Relaxed structures: GaAs0.5Sb0.5/In0.0625Ga0.9375As0.4375Sb0.5625 on InAs(001)

Each layer is strained to the substrate's lattice, and an alloy is one quasirandom cell.

Bulk In0.0625Ga0.9375As0.4375Sb0.5625, strained in its (001) plane (7 As, 15 Ga, 1 In and 9 Sb atoms), relaxed in r2SCAN+rVV10:
32
Lattice="8.6069 0 0 0 8.6069 0 0 0 11.5805" pbc="T T T"
Ga 4.311 4.44 0.592
Ga 8.588 4.314 0.696
Ga 4.227 8.485 0.73
Ga 0.09 8.575 0.833
Sb 2.179 4.413 2.141
Sb 6.416 4.337 2.219
As 2.189 8.476 2.16
Sb 6.428 8.581 2.222
In 2.262 2.048 3.623
Ga 6.335 2.136 3.707
Ga 2.167 6.547 3.712
Ga 6.45 6.482 3.792
As 0.015 6.511 5.091
As 4.295 6.493 5.1
As 4.374 2.112 5.182
Sb 8.533 2.134 5.163
Ga 4.308 4.321 6.384
Ga -0.001 4.449 6.469
Ga 4.321 8.581 6.535
Ga 8.597 8.498 6.606
Sb 2.181 4.328 7.918
As 2.18 8.569 7.899
As 6.431 8.559 7.922
Sb 6.428 4.343 7.952
Ga 2.158 2.037 9.276
Ga 6.451 2.02 9.314
Ga 2.253 6.555 9.374
Ga 6.341 6.578 9.402
Sb 0.022 2.089 10.833
Sb 4.284 2.108 10.832
As 4.292 6.519 10.802
Sb 8.604 6.501 10.806

A superlattice of the two layers (25 As, 46 Ga, 2 In and 23 Sb atoms), relaxed in r2SCAN:
96
Lattice="8.6069 0 0 0 8.6069 0 0 0 34.4247" pbc="T T T"
Ga 4.397 4.342 0.728
Ga 8.529 4.39 0.733
Ga 8.591 8.543 0.8
Ga 4.339 8.583 0.792
As 2.15 0.002 2.116
As 6.47 4.336 2.131
As 6.471 8.584 2.147
Sb 2.151 4.322 2.167
Ga 6.473 2.145 3.469
Ga 6.518 6.467 3.482
Ga 2.147 2.043 3.56
Ga 2.077 6.589 3.555
As 4.338 2.111 4.862
As 8.583 2.126 4.863
As 8.577 6.495 4.888
Sb 4.322 6.482 4.969
Ga 8.602 4.3 6.171
Ga 8.509 0.019 6.265
Ga 4.306 4.161 6.279
Ga 4.417 0.129 6.378
As 6.497 0.055 7.745
Sb 2.126 0.041 7.765
Sb 2.117 4.259 7.759
Sb 6.487 4.279 7.754
Ga 6.468 6.588 9.124
Ga 6.56 2.05 9.235
Ga 2.154 6.454 9.24
Ga 2.021 2.147 9.352
Sb 4.33 2.125 10.718
As 8.556 2.117 10.722
Sb 4.351 6.488 10.721
Sb 8.571 6.481 10.719
Ga 8.482 4.184 12.104
Ga 8.598 0.111 12.198
Ga 4.448 4.297 12.209
Ga 4.306 0.011 12.3
Sb 2.123 4.273 13.53
As 2.11 0.041 13.586
As 6.492 0.037 13.584
As 6.504 4.261 13.621
Ga 2.013 6.541 14.911
Ga 6.584 6.482 14.871
Ga 2.145 2.077 15.035
Ga 6.467 2.114 15.018
Sb 4.31 6.47 16.247
As 8.592 6.476 16.343
As 0.009 2.121 16.38
As 4.295 2.112 16.369
Ga 4.312 4.24 17.685
Ga 8.591 4.303 17.669
Ga 0.052 8.593 17.746
Ga 4.24 0.033 17.769
As 2.148 8.508 19.128
Sb 6.445 0.002 19.241
Sb 2.15 4.381 19.171
Sb 6.445 4.296 19.252
In 2.209 2.03 20.671
Ga 2.16 6.559 20.694
Ga 6.375 2.127 20.773
Ga 6.443 6.479 20.784
As 0.01 6.516 22.106
As 4.287 6.492 22.106
As 4.364 2.102 22.195
Sb 8.532 2.13 22.263
Ga 4.303 4.317 23.41
Ga -0.001 4.469 23.52
Ga 4.316 8.573 23.565
Ga 8.594 8.482 23.664
Sb 2.183 4.329 24.967
Sb 6.421 4.344 24.998
As 6.422 8.549 24.974
As 2.181 8.558 24.952
Ga 2.157 2.032 26.332
Ga 6.448 2.014 26.371
Ga 2.253 6.55 26.435
Ga 6.336 6.575 26.463
Sb 0.022 2.083 27.9
Sb 4.281 2.104 27.899
As 4.288 6.519 27.864
Sb 8.605 6.5 27.878
Ga 4.314 4.446 29.237
Ga 8.587 4.309 29.351
Ga 4.221 8.476 29.386
Ga 0.102 8.573 29.502
Sb 2.187 4.422 30.791
Sb 6.409 4.343 30.87
As 2.199 8.473 30.855
Sb 6.422 8.574 30.879
In 2.301 2.074 32.295
Ga 6.312 2.139 32.349
Ga 2.166 6.524 32.414
Ga 6.46 6.481 32.466
Sb 8.526 2.143 33.761
As 0.005 6.488 33.794
As 4.316 6.483 33.801
As 4.398 2.14 33.894
